Relaxed surfaces of Pd3S2Se6 (R-3)

Miller indices refer to the conventional cell with roughly a = 8.8 Å, c = 10.1 Å. A slab's termination, or an adsorbate's site, needn't be the most stable one. Unless it was free, the lattice is the bulk crystal's, which may come from another functional.

A (10-11) slab (6 Pd, 4 S and 12 Se atoms), relaxed in r2SCAN with the first 11 atoms held:
22
Lattice="6.0954 0 0 -0.2164 6.0916 0 0 0 24.7862" pbc="T T F"
Se 3.192 1.938 10.177
S 4.892 5.069 10.272
Pd 5.554 2.597 10.868
Pd 2.399 5.643 10.868
S 0.122 0.126 11.464
Se 1.822 3.257 11.559
Se 4.756 3.146 13.227
Se 3.19 0.154 13.276
Pd 5.338 5.531 13.912
Se 1.607 4.816 14.547
Se 0.041 1.824 14.596
Se 5.021 3.527 7.119
Se 3.494 0.41 7.196
Pd 5.542 5.82 7.941
Se 0.241 2.13 8.436
Se 1.866 5.096 8.39
Se 3.076 1.759 16.623
S 4.679 4.815 16.797
Pd 5.446 2.456 17.12
Pd 2.203 5.478 17.119
S 0.077 0.078 17.728
Se 1.627 3.171 17.887

A (10-11) slab (6 Pd, 4 S and 12 Se atoms), relaxed in r2SCAN with the first 11 atoms held:
22
Lattice="6.0954 0 0 -0.2164 6.0916 0 0 0 24.7862" pbc="T T F"
Se 1.627 3.171 5.649
S 0.077 0.078 5.809
Pd 5.446 2.456 6.416
Pd 2.203 5.478 6.417
S 4.679 4.815 6.739
Se 3.076 1.759 6.913
Se 0.041 1.824 8.94
Se 1.607 4.816 8.989
Pd 5.338 5.531 9.624
Se 3.19 0.154 10.26
Se 4.756 3.146 10.309
Se 1.828 3.27 12.013
S 0.144 0.145 12.058
Pd 5.551 2.618 12.702
Pd 2.411 5.656 12.704
S 4.902 5.058 13.235
Se 3.184 1.94 13.431
Se 0.243 2.14 15.122
Se 1.872 5.109 15.171
Pd 5.549 5.832 15.609
Se 3.509 0.418 16.363
Se 5.025 3.542 16.435

A (10-11) slab with H added as an adsorbate (1 H, 6 Pd, 4 S and 12 Se atoms), relaxed in r2SCAN with the first 11 atoms held:
23
Lattice="6.0954 0 0 -0.2164 6.0916 0 0 0 24.7862" pbc="T T F"
Se 1.627 3.171 5.649
S 0.077 0.078 5.809
Pd 5.446 2.456 6.416
Pd 2.203 5.478 6.417
S 4.679 4.815 6.739
Se 3.076 1.759 6.913
Se 0.041 1.824 8.94
Se 1.607 4.816 8.989
Pd 5.338 5.531 9.624
Se 3.19 0.154 10.26
Se 4.756 3.146 10.309
S 0.124 0.163 12.008
Se 1.808 3.303 11.993
Pd 5.545 2.665 12.696
Pd 2.412 5.692 12.68
S 4.865 5.083 13.165
Se 3.176 1.975 13.394
Se 0.253 2.091 15.099
Se 1.863 5.145 15.127
Pd 5.565 5.855 15.622
H 3.775 3.365 15.868
Se 3.525 0.338 16.463
Se 5.087 3.576 16.532

A (10-11) slab with H added as an adsorbate (1 H, 6 Pd, 4 S and 12 Se atoms), relaxed in r2SCAN with the first 11 atoms held:
23
Lattice="6.0954 0 0 -0.2164 6.0916 0 0 0 24.7862" pbc="T T F"
Se 3.494 0.41 5.946
Se 5.021 3.527 5.869
Pd 5.542 5.82 6.691
Se 1.866 5.096 7.14
Se 0.241 2.13 7.186
Se 3.192 1.938 8.927
S 4.892 5.069 9.022
Pd 5.554 2.597 9.618
Pd 2.399 5.643 9.618
S 0.122 0.126 10.214
Se 1.822 3.257 10.309
Se 4.742 3.08 12.029
Se 3.153 0.103 12.101
Pd 5.313 5.462 12.654
Se 1.536 4.763 13.329
Se -0.023 1.708 13.394
H 4.787 4.959 14.431
Se 2.941 1.673 15.455
S 4.526 4.693 15.873
Pd 5.315 2.355 15.993
Pd 2.057 5.391 15.956
S 6.084 0.025 16.623
Se 1.504 3.076 16.733

A (10-11) slab with O2H added as an adsorbate (1 H, 2 O, 6 Pd, 4 S and 12 Se atoms), relaxed in r2SCAN with the first 11 atoms held:
25
Lattice="6.0954 0 0 -0.2164 6.0916 0 0 0 24.7862" pbc="T T F"
Se 3.494 0.41 5.946
Se 5.021 3.527 5.869
Pd 5.542 5.82 6.691
Se 1.866 5.096 7.14
Se 0.241 2.13 7.186
Se 3.192 1.938 8.927
S 4.892 5.069 9.022
Pd 5.554 2.597 9.618
Pd 2.399 5.643 9.618
S 0.122 0.126 10.214
Se 1.822 3.257 10.309
Se 3.179 0.163 12.034
Se 4.746 3.152 12.015
Pd 5.331 5.536 12.647
Se 1.567 4.805 13.221
Se 0.061 1.824 13.378
Se 3.041 1.663 15.148
S 4.7 4.802 15.259
Pd 2.22 5.368 15.713
Pd 5.414 2.352 15.75
S -0.154 5.995 16.337
Se 1.707 3.045 16.503
O 4.773 2.636 17.655
H 5.184 4.349 18.307
O 5.599 3.476 18.413

A (10-11) slab with O2H added as an adsorbate (1 H, 2 O, 6 Pd, 4 S and 12 Se atoms), relaxed in r2SCAN with the first 11 atoms held:
25
Lattice="6.0954 0 0 -0.2164 6.0916 0 0 0 24.7862" pbc="T T F"
Se 1.627 3.171 5.649
S 0.077 0.078 5.809
Pd 5.446 2.456 6.416
Pd 2.203 5.478 6.417
S 4.679 4.815 6.739
Se 3.076 1.759 6.913
Se 0.041 1.824 8.94
Se 1.607 4.816 8.989
Pd 5.338 5.531 9.624
Se 3.19 0.154 10.26
Se 4.756 3.146 10.309
S 0.134 0.167 11.996
Se 1.852 3.306 12.021
Pd 5.587 2.672 12.685
Pd 2.432 5.689 12.693
S 4.894 5.077 13.16
Se 3.252 1.965 13.388
Se 0.255 2.213 15.089
Se 1.777 5.178 15.155
Pd 5.499 5.926 15.622
Se 3.491 0.521 16.375
Se 5.078 3.609 16.485
O 3.26 5.6 17.923
H 1.509 4.972 18.232
O 1.99 5.747 18.571

A (10-11) slab with O2H added as an adsorbate (1 H, 2 O, 6 Pd, 4 S and 12 Se atoms), relaxed in r2SCAN with the first 11 atoms held:
25
Lattice="6.0954 0 0 -0.2164 6.0916 0 0 0 24.7862" pbc="T T F"
Se 1.627 3.171 5.649
S 0.077 0.078 5.809
Pd 5.446 2.456 6.416
Pd 2.203 5.478 6.417
S 4.679 4.815 6.739
Se 3.076 1.759 6.913
Se 0.041 1.824 8.94
Se 1.607 4.816 8.989
Pd 5.338 5.531 9.624
Se 3.19 0.154 10.26
Se 4.756 3.146 10.309
S 0.129 0.172 12.015
Se 1.803 3.305 11.989
Pd 5.543 2.666 12.7
Pd 2.41 5.688 12.683
S 4.859 5.087 13.16
Se 3.167 1.98 13.405
Se 0.286 2.08 15.108
Se 1.901 5.12 15.141
Pd 5.579 5.826 15.619
Se 3.533 0.403 16.401
Se 5.098 3.57 16.502
O 0.236 3.661 17.861
H 0.933 1.959 18.265
O 0.178 2.447 18.634
